Relaxed point defects in MgAl4GeN6 (Pmn21)

Each is one defect in a periodic cell, named by the atoms that it adds and removes. Nearby atoms may have rearranged, and its site needn't be the most stable one. Unless it was free, the lattice is the bulk crystal's, which may come from another functional.

One N vacancy (Al64Ge16Mg16N95, charge +3), loosely relaxed in r2SCAN:
191
Lattice="-6.3225 0 10.0875 -6.3225 0 -10.0875 0 -16.2828 0" pbc="T T T"
N -6.307 -14.629 -8.218
N -6.344 -9.032 -8.178
N -6.325 -3.788 -8.209
Al -4.751 -15.432 -7.55
Mg -6.486 -12.761 -7.574
Al -6.363 -7.166 -7.563
Al -4.753 -4.569 -7.565
Mg -6.323 -1.842 -7.61
Al -4.754 -9.469 -7.416
N -7.779 -15.422 -5.696
N -4.841 -15.426 -5.69
N -6.322 -7.271 -5.657
N -7.813 -4.61 -5.686
N -4.831 -4.615 -5.687
N -7.893 -9.907 -5.646
N -4.752 -9.918 -5.645
N -6.301 -12.646 -5.547
N -6.319 -1.877 -5.521
Al -7.886 -0.915 -5.051
Ge -6.313 -14.507 -5.03
Mg -3.17 -14.532 -4.996
Al -7.903 -11.689 -5.039
Al -4.75 -11.703 -5.014
Al -9.479 -9.014 -5.04
Al -6.356 -9.022 -5.006
Al -3.138 -9.012 -4.997
Al -7.897 -6.365 -5.039
Al -4.758 -6.368 -5.038
Ge -6.322 -3.699 -5.032
Al -4.754 -0.921 -5.044
N -6.314 -14.599 -3.165
N -7.96 -11.667 -3.159
N -4.654 -11.666 -3.152
N -6.32 -3.781 -3.163
N -8.003 -0.866 -3.178
N -4.633 -0.85 -3.172
N -6.321 -9.051 -3.116
N -9.466 -9.004 -3.129
N -3.169 -9.012 -3.11
N -7.907 -6.368 -3.133
N -4.735 -6.371 -3.134
N -9.472 -14.438 -3.004
N -3.158 -14.404 -2.953
N -9.482 -3.632 -2.995
N -3.167 -3.627 -2.995
Ge -9.399 -12.645 -2.551
Mg -6.316 -1.836 -2.562
Al -11.053 -15.411 -2.535
Al -7.893 -15.407 -2.53
Al -4.735 -15.391 -2.503
Al -1.595 -15.409 -2.505
Mg -6.302 -12.661 -2.517
Ge -3.178 -12.588 -2.471
Al -7.91 -9.891 -2.509
Al -4.732 -9.894 -2.496
Al -1.605 -9.882 -2.495
Al -9.477 -7.213 -2.524
Al -6.321 -7.23 -2.51
Al -3.168 -7.222 -2.512
Al -7.89 -4.572 -2.522
Al -4.753 -4.576 -2.52
Ge -9.479 -1.802 -2.528
Ge -3.166 -1.799 -2.519
N -11.165 -15.428 -0.659
N -7.785 -15.425 -0.651
N -9.461 -12.531 -0.65
Al -11.086 -11.707 -0.693
N -9.479 -1.664 -0.658
N -3.162 -1.659 -0.652
N -4.85 -15.416 -0.632
N -1.472 -15.421 -0.635
N -3.164 -12.502 -0.605
N -11.076 -9.883 -0.627
N -7.904 -9.92 -0.592
N -4.755 -9.914 -0.593
N -1.573 -9.909 -0.59
N -6.325 -7.272 -0.6
N -9.484 -7.231 -0.606
N -3.166 -7.232 -0.603
N -11.154 -4.61 -0.64
N -7.812 -4.61 -0.641
N -4.832 -4.615 -0.639
N -1.496 -4.607 -0.642
N -6.316 -1.875 -0.474
N -6.326 -12.644 -0.427
Mg -9.478 -14.488 -0.07
Ge -12.634 -14.524 -0.001
Ge -6.321 -14.495 0.015
Mg -3.162 -14.465 -0.016
Al -7.915 -11.704 -0.016
Al -4.731 -11.692 0.032
Al -1.608 -11.685 0.024
Al -9.482 -9.022 -0.016
Al -6.323 -9.038 0.01
Al -3.173 -9.022 0.017
Al -0.013 -9.026 -0.013
Al -11.081 -6.369 -0.01
Al -7.885 -6.369 -0.009
Al -4.758 -6.373 0.003
Al -1.579 -6.365 -0.007
Ge -6.32 -3.698 0.009
Ge -0.003 -3.699 0.007
Mg -9.482 -3.625 -0.049
Mg -3.166 -3.621 -0.043
Al -11.071 -0.921 -0.015
Al -7.886 -0.919 -0.02
Al -4.751 -0.908 -0.003
Al -1.57 -0.917 -0.005
N -6.327 -14.602 1.893
N -8.046 -11.666 1.896
N -4.648 -11.653 1.916
N -1.682 -11.653 1.91
N -6.336 -9.063 1.933
N -9.489 -9.012 1.912
N -3.172 -9.008 1.935
N -11.06 -6.378 1.91
N -7.903 -6.365 1.903
N -4.739 -6.369 1.912
N -1.612 -6.355 1.904
N -6.321 -3.783 1.88
N -10.953 -0.87 1.862
N -8.008 -0.883 1.859
N -4.633 -0.853 1.871
N -1.687 -0.864 1.868
N -9.484 -14.457 2.029
N -9.484 -3.637 2.045
N -3.168 -3.624 2.049
N -3.155 -14.396 2.083
Al -7.86 -15.457 2.526
Al -4.727 -15.392 2.525
Al -1.596 -15.409 2.522
Mg -6.265 -12.66 2.519
Al -1.618 -9.883 2.541
Al -9.46 -7.174 2.518
Al -6.319 -7.23 2.526
Al -3.174 -7.22 2.525
Al -7.888 -4.568 2.522
Al -4.754 -4.575 2.524
Al -1.582 -4.561 2.521
Ge -9.485 -1.812 2.521
Mg -6.31 -1.844 2.48
Ge -3.163 -1.795 2.523
Ge -3.18 -12.584 2.577
Al -7.922 -9.87 2.556
Al -4.732 -9.889 2.556
Ge -9.178 -12.812 2.687
N -7.807 -15.422 4.392
N -4.856 -15.426 4.396
N -9.482 -12.529 4.444
N -7.904 -9.915 4.448
N -6.327 -7.263 4.437
N -9.488 -7.24 4.426
N -3.163 -7.225 4.437
N -7.817 -4.61 4.402
N -4.833 -4.609 4.406
N -9.485 -1.664 4.388
N -3.158 -1.658 4.39
N -3.168 -12.5 4.464
N -4.755 -9.921 4.485
N -6.329 -12.646 4.633
N -6.324 -1.874 4.569
Mg -3.156 -14.488 4.994
Al -6.328 -9.021 5.05
Al -7.889 -6.366 5.048
Al -4.757 -6.368 5.046
Mg -9.486 -3.626 5.005
Mg -3.162 -3.622 5.002
Al -7.893 -0.922 5.042
Al -4.752 -0.917 5.036
Ge -6.324 -14.518 5.055
Al -7.894 -11.668 5.106
Al -4.736 -11.697 5.117
Ge -6.324 -3.698 5.056
N -6.328 -14.647 6.921
N -6.325 -3.783 6.926
N -8.017 -0.862 6.913
N -4.631 -0.87 6.909
N -8.018 -11.657 6.961
N -6.342 -9.037 6.959
N -7.924 -6.366 6.954
N -4.734 -6.372 6.957
N -4.666 -11.682 7.106
Mg -6.407 -12.722 7.468
Al -4.728 -9.805 7.518
Mg -6.323 -1.834 7.523
Al -6.334 -7.215 7.569
Al -7.9 -4.569 7.565
Al -4.751 -4.573 7.564
N -6.329 -7.261 9.484
N -6.322 -1.874 9.614
N -6.322 -12.651 9.659

One N vacancy (Al64Ge16Mg16N95, charge +1), loosely relaxed in r2SCAN:
191
Lattice="-6.3225 0 10.0875 -6.3225 0 -10.0875 0 -16.2828 0" pbc="T T T"
Ge -6.317 -14.518 -10.077
Ge -6.323 -3.698 -10.072
N -6.318 -14.617 -8.211
N -6.319 -9.069 -8.169
N -6.323 -3.783 -8.199
Mg -6.315 -12.676 -7.617
Al -6.327 -7.224 -7.556
Al -7.895 -4.577 -7.558
Al -4.75 -4.572 -7.557
Mg -6.324 -1.829 -7.602
Al -4.72 -9.761 -7.502
N -7.79 -15.422 -5.692
N -4.851 -15.426 -5.693
N -7.813 -4.613 -5.677
N -4.831 -4.613 -5.676
N -7.893 -9.91 -5.645
N -4.753 -9.913 -5.646
N -6.321 -7.269 -5.648
N -6.31 -12.642 -5.535
N -6.321 -1.875 -5.513
Ge -6.318 -14.49 -5.043
Al -7.907 -11.702 -5.042
Al -4.733 -11.706 -5.017
Al -9.485 -9.033 -5.036
Al -6.335 -9.035 -5.027
Al -7.892 -6.376 -5.037
Al -4.755 -6.375 -5.035
Ge -6.322 -3.696 -5.026
Al -7.891 -0.904 -5.047
Al -4.752 -0.904 -5.045
N -6.321 -14.607 -3.173
N -7.981 -11.675 -3.157
N -6.321 -3.78 -3.154
N -8.009 -0.86 -3.173
N -4.634 -0.858 -3.171
N -4.656 -11.669 -3.143
N -6.319 -9.052 -3.123
N -9.48 -9.018 -3.118
N -3.162 -9.017 -3.117
N -7.911 -6.371 -3.127
N -4.732 -6.371 -3.127
N -9.48 -14.418 -2.994
N -3.162 -14.407 -2.993
N -9.482 -3.631 -2.989
N -3.161 -3.63 -2.988
Mg -6.321 -1.826 -2.556
Al -11.054 -15.39 -2.53
Al -7.905 -15.388 -2.528
Al -4.733 -15.382 -2.527
Al -1.593 -15.385 -2.53
Mg -6.318 -12.661 -2.536
Ge -9.465 -12.605 -2.532
Ge -3.164 -12.592 -2.498
Al -11.047 -9.894 -2.537
Al -7.911 -9.905 -2.518
Al -4.729 -9.903 -2.507
Al -1.596 -9.905 -2.515
Al -9.481 -7.233 -2.52
Al -6.321 -7.241 -2.513
Al -3.162 -7.234 -2.515
Al -7.892 -4.577 -2.514
Al -4.75 -4.577 -2.513
Ge -9.481 -1.795 -2.52
Ge -3.162 -1.794 -2.519
N -11.169 -15.426 -0.654
N -7.79 -15.423 -0.653
N -4.851 -15.42 -0.65
N -1.472 -15.419 -0.65
N -9.462 -12.519 -0.642
N -3.157 -12.507 -0.622
N -11.065 -9.918 -0.589
N -7.892 -9.916 -0.608
N -4.749 -9.916 -0.6
N -1.57 -9.917 -0.601
N -6.321 -7.269 -0.6
N -9.483 -7.235 -0.602
N -3.16 -7.234 -0.602
N -11.153 -4.614 -0.632
N -7.813 -4.613 -0.632
N -4.83 -4.614 -0.631
N -1.491 -4.616 -0.632
N -9.481 -1.664 -0.65
N -3.161 -1.663 -0.649
N -6.322 -1.873 -0.465
N -6.321 -12.649 -0.447
Al -11.041 -11.721 -0.19
Mg -9.478 -14.477 -0.029
Ge -6.322 -14.494 0.011
Mg -3.163 -14.466 -0.027
Al -7.905 -11.701 0.013
Al -4.729 -11.704 0.02
Al -1.603 -11.696 0.024
Al -9.466 -9.03 -0.002
Al -6.319 -9.044 0.005
Al -3.165 -9.034 0.01
Al -0.007 -9.045 -0.002
Al -11.076 -6.377 0.003
Al -7.886 -6.377 0.003
Al -4.754 -6.378 0.007
Al -1.568 -6.38 0.003
Ge -6.321 -3.696 0.017
Mg -9.482 -3.623 -0.039
Mg -3.161 -3.623 -0.038
Al -11.072 -0.91 -0.006
Al -7.892 -0.902 -0.003
Al -4.751 -0.901 -0.004
Al -1.571 -0.906 -0.005
N -6.326 -14.614 1.879
N -8.043 -11.663 1.888
N -4.653 -11.675 1.903
N -1.659 -11.674 1.905
N -6.325 -9.058 1.921
N -9.483 -9.019 1.917
N -3.159 -9.019 1.925
N -11.055 -6.373 1.916
N -7.91 -6.371 1.915
N -4.732 -6.372 1.917
N -1.59 -6.375 1.915
N -6.322 -3.778 1.89
N -10.959 -0.863 1.869
N -4.633 -0.856 1.872
N -1.688 -0.858 1.87
N -8.018 -0.846 1.873
N -9.505 -14.397 2.053
N -3.16 -14.41 2.063
N -9.482 -3.629 2.054
N -3.161 -3.63 2.055
Al -11.053 -15.394 2.523
Al -7.92 -15.367 2.524
Al -4.737 -15.382 2.523
Al -1.592 -15.387 2.524
Mg -6.351 -12.657 2.487
Ge -9.588 -12.544 2.505
Al -7.912 -9.907 2.536
Al -4.729 -9.906 2.533
Al -1.606 -9.906 2.539
Al -9.477 -7.215 2.53
Al -6.32 -7.244 2.53
Al -3.164 -7.237 2.527
Al -7.891 -4.574 2.531
Al -4.752 -4.577 2.531
Ge -9.484 -1.792 2.525
Mg -6.326 -1.819 2.484
Ge -3.162 -1.792 2.524
Ge -3.166 -12.595 2.554
N -7.799 -15.419 4.397
N -4.854 -15.424 4.398
N -9.502 -12.49 4.401
N -3.16 -12.505 4.427
N -7.895 -9.91 4.442
N -4.75 -9.915 4.448
N -6.321 -7.268 4.444
N -9.484 -7.234 4.44
N -3.16 -7.232 4.441
N -7.814 -4.614 4.412
N -4.83 -4.613 4.413
N -9.485 -1.664 4.395
N -3.16 -1.662 4.394
N -6.327 -12.65 4.585
N -6.325 -1.874 4.575
Mg -9.487 -14.452 4.994
Ge -6.325 -14.492 5.047
Mg -3.161 -14.471 5.003
Al -7.92 -11.704 5.042
Al -6.321 -9.042 5.049
Mg -9.483 -3.622 5.007
Mg -3.16 -3.622 5.006
Al -7.895 -0.901 5.039
Al -4.753 -0.906 5.039
Al -4.737 -11.706 5.056
Al -9.468 -9.029 5.066
Al -7.886 -6.377 5.051
Al -4.754 -6.377 5.05
Ge -6.322 -3.696 5.06
N -6.322 -14.619 6.922
N -7.999 -11.673 6.935
N -6.322 -3.781 6.933
N -8.013 -0.859 6.916
N -4.632 -0.863 6.914
N -4.654 -11.678 6.959
N -6.322 -9.054 6.969
N -7.913 -6.372 6.962
N -4.731 -6.372 6.962
Mg -6.339 -12.671 7.513
Mg -6.323 -1.827 7.526
Al -6.322 -7.24 7.571
Al -7.894 -4.577 7.573
Al -4.75 -4.577 7.572
N -6.319 -7.274 9.49
N -6.323 -1.875 9.618
N -6.31 -12.648 9.671

One N vacancy (Al64Ge16Mg16N95, charge -1), loosely relaxed in r2SCAN:
191
Lattice="-6.3225 0 10.0875 -6.3225 0 -10.0875 0 -16.2828 0" pbc="T T T"
Ge -6.323 -14.487 -10.07
Al -6.323 -9.048 -10.083
Ge -6.323 -3.696 -10.064
N -6.323 -14.62 -8.201
N -6.323 -9.041 -8.176
N -6.323 -3.782 -8.191
Al -6.323 -7.241 -7.555
Al -7.896 -4.581 -7.552
Al -4.75 -4.581 -7.552
Mg -6.323 -1.825 -7.584
Mg -6.323 -12.678 -7.43
N -7.835 -15.542 -5.706
N -4.814 -15.541 -5.705
N -7.952 -9.772 -5.671
N -4.693 -9.771 -5.671
N -7.82 -4.617 -5.671
N -4.826 -4.618 -5.671
N -6.323 -7.241 -5.645
N -6.324 -1.916 -5.499
Ge -6.326 -14.489 -5.143
Mg -9.429 -14.45 -5.087
Mg -3.218 -14.449 -5.087
Al -7.762 -11.56 -5.059
Al -4.882 -11.558 -5.059
Al -6.323 -9.031 -5.059
Al -7.896 -6.381 -5.039
Al -4.75 -6.381 -5.039
Ge -6.323 -3.719 -5.017
Al -7.901 -0.953 -5.034
Al -4.747 -0.952 -5.034
N -6.323 -14.653 -3.18
N -7.971 -11.67 -3.161
N -4.673 -11.67 -3.161
N -8.015 -0.888 -3.159
N -4.633 -0.888 -3.159
N -9.491 -9.012 -3.117
N -6.322 -9.042 -3.132
N -3.154 -9.012 -3.117
N -7.917 -6.372 -3.126
N -4.729 -6.372 -3.126
N -6.323 -3.795 -3.141
N -9.48 -14.413 -2.989
N -3.166 -14.412 -2.989
N -9.489 -3.642 -2.977
N -3.158 -3.642 -2.977
Mg -6.322 -12.696 -2.568
Al -11.052 -15.377 -2.526
Al -7.901 -15.394 -2.543
Al -4.746 -15.394 -2.543
Al -1.595 -15.378 -2.526
Ge -9.469 -12.587 -2.519
Ge -3.176 -12.587 -2.518
Al -11.051 -9.911 -2.515
Al -7.911 -9.902 -2.524
Al -4.734 -9.903 -2.524
Al -1.594 -9.911 -2.515
Al -9.487 -7.237 -2.516
Al -6.323 -7.245 -2.521
Al -3.158 -7.237 -2.516
Al -7.896 -4.586 -2.506
Al -4.75 -4.586 -2.506
Ge -9.488 -1.801 -2.51
Mg -6.323 -1.835 -2.549
Ge -3.159 -1.801 -2.51
N -7.799 -15.43 -0.651
N -4.848 -15.43 -0.65
N -11.176 -15.427 -0.648
N -1.47 -15.427 -0.648
N -9.487 -12.5 -0.634
N -3.158 -12.502 -0.634
N -11.076 -9.919 -0.604
N -7.893 -9.916 -0.61
N -4.753 -9.915 -0.61
N -1.569 -9.919 -0.604
N -6.323 -7.268 -0.604
N -9.485 -7.23 -0.605
N -3.161 -7.23 -0.605
N -11.157 -4.616 -0.626
N -7.814 -4.615 -0.624
N -4.832 -4.615 -0.625
N -1.489 -4.616 -0.626
N -9.486 -1.674 -0.642
N -3.16 -1.675 -0.642
N -6.323 -12.658 -0.458
N -6.323 -1.877 -0.457
Mg -9.486 -14.459 -0.038
Ge -6.323 -14.5 0.001
Mg -3.16 -14.459 -0.038
Al -11.068 -11.714 0.016
Al -7.916 -11.708 0.008
Al -4.729 -11.708 0.008
Al -1.578 -11.714 0.017
Al -9.483 -9.042 -0.001
Al -6.323 -9.048 -0.002
Al -3.162 -9.042 -0.001
Al -11.079 -6.384 0.008
Al -7.889 -6.383 0.006
Al -4.756 -6.384 0.006
Al -1.567 -6.384 0.009
Ge -6.323 -3.698 0.024
Mg -9.486 -3.629 -0.03
Mg -3.16 -3.629 -0.03
Al -11.076 -0.906 -0.005
Al -7.898 -0.902 0.001
Al -4.748 -0.902 0.001
Al -1.571 -0.906 -0.005
N -6.323 -14.623 1.877
N -11.005 -11.675 1.907
N -8.004 -11.674 1.897
N -4.642 -11.674 1.897
N -1.641 -11.675 1.907
N -6.323 -9.055 1.914
N -9.477 -9.011 1.906
N -3.168 -9.011 1.906
N -11.053 -6.369 1.917
N -7.908 -6.369 1.915
N -4.738 -6.369 1.915
N -1.592 -6.369 1.917
N -6.323 -3.776 1.897
N -10.955 -0.881 1.862
N -8.016 -0.858 1.879
N -4.63 -0.858 1.879
N -1.691 -0.881 1.861
N -9.491 -14.407 2.056
N -3.156 -14.406 2.056
N -9.482 -3.64 2.057
N -3.164 -3.64 2.057
Al -11.054 -15.409 2.534
Al -7.921 -15.376 2.525
Al -4.726 -15.376 2.525
Al -1.593 -15.409 2.534
Mg -6.323 -12.66 2.484
Al -11.051 -9.886 2.529
Al -7.92 -9.904 2.524
Al -4.725 -9.903 2.524
Al -1.595 -9.886 2.528
Al -9.48 -7.237 2.525
Al -6.323 -7.249 2.527
Al -3.166 -7.236 2.525
Al -7.892 -4.58 2.534
Al -4.754 -4.58 2.534
Ge -9.484 -1.802 2.533
Mg -6.323 -1.816 2.49
Ge -3.162 -1.802 2.533
Ge -9.508 -12.583 2.553
Ge -3.138 -12.583 2.553
N -7.807 -15.408 4.402
N -4.84 -15.409 4.402
N -9.577 -12.463 4.423
N -3.068 -12.464 4.423
N -7.89 -9.906 4.434
N -4.756 -9.906 4.433
N -6.323 -7.267 4.443
N -9.462 -7.195 4.438
N -3.184 -7.195 4.438
N -7.804 -4.606 4.415
N -4.842 -4.607 4.415
N -9.467 -1.705 4.403
N -3.18 -1.706 4.403
N -6.323 -12.642 4.581
N -6.324 -1.858 4.582
Ge -6.323 -14.484 5.048
Al -7.952 -11.699 5.044
Al -4.694 -11.699 5.043
Al -6.323 -9.049 5.046
Mg -9.478 -3.642 5.019
Mg -3.168 -3.643 5.02
Al -7.903 -0.893 5.043
Al -4.744 -0.893 5.043
Al -9.452 -8.996 5.053
Al -3.193 -8.996 5.052
Al -7.878 -6.367 5.052
Al -4.768 -6.368 5.051
Ge -6.323 -3.679 5.064
N -6.323 -14.62 6.918
N -8.001 -11.672 6.926
N -4.644 -11.672 6.925
N -6.323 -3.775 6.938
N -8.015 -0.86 6.92
N -4.632 -0.86 6.92
N -6.323 -9.056 6.962
N -7.908 -6.368 6.963
N -4.738 -6.369 6.963
Mg -6.322 -12.658 7.514
Mg -6.323 -1.817 7.528
Al -6.323 -7.251 7.573
Al -7.889 -4.581 7.581
Al -4.757 -4.581 7.581
N -6.323 -7.27 9.485
N -6.323 -12.659 9.603
N -6.323 -1.879 9.614

One N vacancy (Al64Ge16Mg16N95, charge -3), loosely relaxed in r2SCAN:
191
Lattice="-6.3225 0 10.0875 -6.3225 0 -10.0875 0 -16.2828 0" pbc="T T T"
Ge -6.323 -14.475 -10.058
Al -6.323 -9.054 -10.071
Ge -6.323 -3.688 -10.053
N -6.324 -14.603 -8.202
N -6.322 -9.054 -8.167
N -6.323 -3.776 -8.18
Mg -6.324 -1.802 -7.561
Al -7.902 -15.391 -7.528
Al -4.745 -15.389 -7.526
Al -7.918 -9.921 -7.537
Al -4.727 -9.92 -7.537
Al -6.323 -7.266 -7.541
Al -7.894 -4.585 -7.543
Al -4.753 -4.586 -7.543
Mg -6.321 -12.647 -7.284
N -7.808 -15.579 -5.713
N -4.842 -15.577 -5.711
N -7.972 -9.822 -5.657
N -4.673 -9.822 -5.657
N -7.819 -4.644 -5.662
N -4.828 -4.644 -5.662
N -6.323 -7.288 -5.633
N -6.324 -1.95 -5.483
Mg -9.352 -14.408 -5.115
Mg -3.295 -14.408 -5.115
Ge -6.327 -14.247 -5.147
Al -7.81 -11.741 -5.113
Al -4.835 -11.739 -5.115
Al -6.323 -9.125 -5.063
Al -7.889 -6.412 -5.034
Al -4.756 -6.412 -5.035
Ge -6.323 -3.739 -5.006
Al -7.891 -0.948 -5.035
Al -4.757 -0.949 -5.035
N -6.323 -14.624 -3.168
N -7.996 -11.659 -3.166
N -4.646 -11.658 -3.165
N -8.012 -0.89 -3.153
N -4.635 -0.89 -3.153
N -9.501 -9.003 -3.118
N -6.322 -9.047 -3.132
N -3.144 -9.003 -3.118
N -7.917 -6.376 -3.119
N -4.729 -6.376 -3.119
N -6.323 -3.803 -3.128
N -9.488 -14.41 -2.998
N -3.159 -14.409 -2.997
N -9.487 -3.645 -2.969
N -3.159 -3.645 -2.969
Al -7.895 -15.373 -2.567
Al -4.752 -15.374 -2.569
Mg -6.321 -12.67 -2.614
Al -11.05 -15.369 -2.536
Al -1.597 -15.369 -2.535
Ge -9.476 -12.581 -2.534
Ge -3.168 -12.58 -2.532
Al -11.054 -9.907 -2.512
Al -7.918 -9.909 -2.545
Al -4.726 -9.91 -2.545
Al -1.59 -9.907 -2.512
Al -6.323 -7.26 -2.522
Al -9.49 -7.24 -2.512
Al -3.156 -7.24 -2.512
Al -7.897 -4.59 -2.498
Al -4.749 -4.591 -2.499
Al -1.566 -4.577 -2.499
Ge -9.484 -1.795 -2.51
Mg -6.324 -1.83 -2.55
Ge -3.163 -1.795 -2.51
N -11.181 -15.425 -0.657
N -7.804 -15.431 -0.661
N -4.845 -15.431 -0.662
N -1.466 -15.425 -0.657
N -9.493 -12.501 -0.647
N -3.152 -12.502 -0.646
N -11.079 -9.911 -0.606
N -7.895 -9.904 -0.622
N -4.75 -9.904 -0.622
N -1.567 -9.911 -0.605
N -6.323 -7.263 -0.602
N -9.487 -7.227 -0.599
N -3.159 -7.227 -0.599
N -11.159 -4.616 -0.617
N -7.816 -4.614 -0.616
N -4.83 -4.614 -0.616
N -1.488 -4.616 -0.617
N -9.488 -1.676 -0.64
N -3.159 -1.676 -0.64
N -6.323 -12.653 -0.487
N -6.324 -1.875 -0.453
Mg -9.491 -14.453 -0.042
Ge -6.324 -14.492 -0.021
Mg -3.157 -14.454 -0.043
Al -11.068 -11.716 0.015
Al -7.918 -11.707 -0.016
Al -4.728 -11.707 -0.016
Al -1.578 -11.717 0.015
Al -6.323 -9.051 -0.01
Al -9.485 -9.049 0.004
Al -3.161 -9.049 0.005
Al -11.08 -6.386 0.017
Al -7.89 -6.386 0.012
Al -4.755 -6.386 0.011
Al -1.565 -6.386 0.017
Ge -6.323 -3.693 0.03
Mg -9.488 -3.624 -0.022
Mg -3.158 -3.624 -0.022
Al -11.077 -0.895 -0.005
Al -7.902 -0.892 0.002
Al -4.746 -0.892 0.001
Al -1.57 -0.895 -0.005
N -6.323 -14.624 1.863
N -10.989 -11.676 1.881
N -7.993 -11.665 1.863
N -4.652 -11.664 1.863
N -1.655 -11.677 1.883
N -9.479 -9.012 1.91
N -6.323 -9.044 1.906
N -3.166 -9.012 1.91
N -11.058 -6.374 1.925
N -7.911 -6.365 1.92
N -4.735 -6.365 1.92
N -1.588 -6.374 1.925
N -6.323 -3.773 1.904
N -10.957 -0.878 1.855
N -8.018 -0.859 1.881
N -4.629 -0.859 1.881
N -1.689 -0.879 1.854
N -9.491 -14.407 2.043
N -3.156 -14.406 2.043
N -9.487 -3.642 2.063
N -3.159 -3.642 2.063
Al -7.929 -15.364 2.525
Al -4.718 -15.364 2.525
Mg -6.323 -12.654 2.477
Al -7.916 -9.911 2.52
Al -4.729 -9.91 2.519
Al -9.482 -7.246 2.532
Al -6.323 -7.248 2.528
Al -3.164 -7.246 2.532
Al -7.896 -4.576 2.54
Al -4.75 -4.576 2.54
Ge -9.494 -1.792 2.54
Mg -6.323 -1.805 2.498
Ge -3.153 -1.792 2.54
Ge -9.496 -12.579 2.556
Ge -3.15 -12.579 2.556
N -7.821 -15.403 4.402
N -4.827 -15.404 4.402
N -9.406 -12.45 4.4
N -3.238 -12.449 4.398
N -7.868 -9.878 4.431
N -4.777 -9.878 4.431
N -9.459 -7.2 4.444
N -6.323 -7.245 4.444
N -3.186 -7.2 4.444
N -7.805 -4.604 4.421
N -4.842 -4.604 4.421
N -9.466 -1.725 4.41
N -3.181 -1.726 4.41
N -6.322 -12.643 4.571
N -6.324 -1.851 4.589
Ge -6.323 -14.479 5.033
Al -7.889 -11.678 5.048
Al -4.756 -11.677 5.047
Al -6.323 -9.023 5.05
Mg -9.485 -3.651 5.026
Mg -3.161 -3.652 5.026
Al -7.914 -0.881 5.041
Al -4.733 -0.881 5.041
Al -9.454 -9.019 5.05
Al -3.191 -9.019 5.05
Al -7.882 -6.365 5.056
Al -4.764 -6.365 5.056
Ge -6.323 -3.671 5.067
N -6.324 -14.624 6.906
N -7.98 -11.659 6.933
N -4.665 -11.658 6.932
N -6.323 -3.771 6.944
N -8.016 -0.862 6.921
N -4.631 -0.862 6.92
N -6.323 -9.039 6.965
N -7.907 -6.361 6.969
N -4.738 -6.361 6.969
Mg -6.322 -12.666 7.516
Mg -6.323 -1.807 7.526
Al -6.323 -7.246 7.581
Al -4.757 -4.577 7.588
N -6.323 -7.268 9.493
N -6.323 -12.656 9.59
N -6.324 -1.878 9.609
